Relaxed surfaces of LiMn9Te18Ge8 (Cmmm)

Miller indices refer to the conventional cell with roughly a = 5.9 Å, b = 56.4 Å, c = 5.9 Å. A slab's termination, or an adsorbate's site, needn't be the most stable one. Unless it was free, the lattice is the bulk crystal's, which may come from another functional.

A (010) slab (8 Ge, 1 Li, 9 Mn and 18 Te atoms, net moment 4.6 μB), relaxed in r2SCAN with the first 20 atoms held:
36
Lattice="5.9685 0 0 0.0253 5.9685 0 0 0 39.5994" pbc="T T F"
Te 2.984 0 13.823
Te 0.013 2.984 13.823
Ge 0 0 14.083
Ge 2.997 2.984 14.071
Te 0 0 16.803
Ge 2.984 0 16.753
Ge 0.013 2.984 16.753
Te 2.997 2.984 16.868
Li 0 0 19.8
Te 2.984 0 19.8
Te 0.013 2.984 19.8
Mn 2.997 2.984 19.8
Te 2.997 2.984 22.731
Te 0 0 22.797
Ge 2.984 0 22.847
Ge 0.013 2.984 22.847
Ge 0 0 25.517
Ge 2.997 2.984 25.529
Te 2.984 0 25.777
Te 0.013 2.984 25.777
Te 2.984 0 7.129
Te 0.013 2.984 7.129
Mn 1.499 1.493 8.831
Mn 4.483 1.492 8.819
Mn 1.511 4.476 8.819
Mn 4.495 4.476 8.831
Te 0 0 10.518
Te 2.997 2.984 10.521
Te 0 0 29.082
Te 2.997 2.984 29.078
Mn 1.499 1.493 30.768
Mn 4.483 1.492 30.78
Mn 1.511 4.476 30.78
Mn 4.495 4.476 30.768
Te 2.984 0 32.471
Te 0.013 2.984 32.471
